Relaxed structures from a DFT study of a free-standing 0.43 nm diameter [10-10] nanowire of Co (P63/mmc); 6 atoms per repeat

They can include metastable forms, forms that only their symmetry keeps from distorting, and reference structures, such as a clean host or a free molecule. Many lattices were held, and may come from another functional.

A wire (6 Co atoms, net moment 12 μB), relaxed in PBEsol:
6
Lattice="4.2504 0 0 0 14.2 0 0 -7.1 12.2976" pbc="T F F"
Co 1.382 3.55 5.195
Co 3.539 2.432 5.26
Co 3.539 4.668 5.26
Co 0.712 2.432 7.037
Co 0.712 4.668 7.037
Co 2.869 3.55 7.102
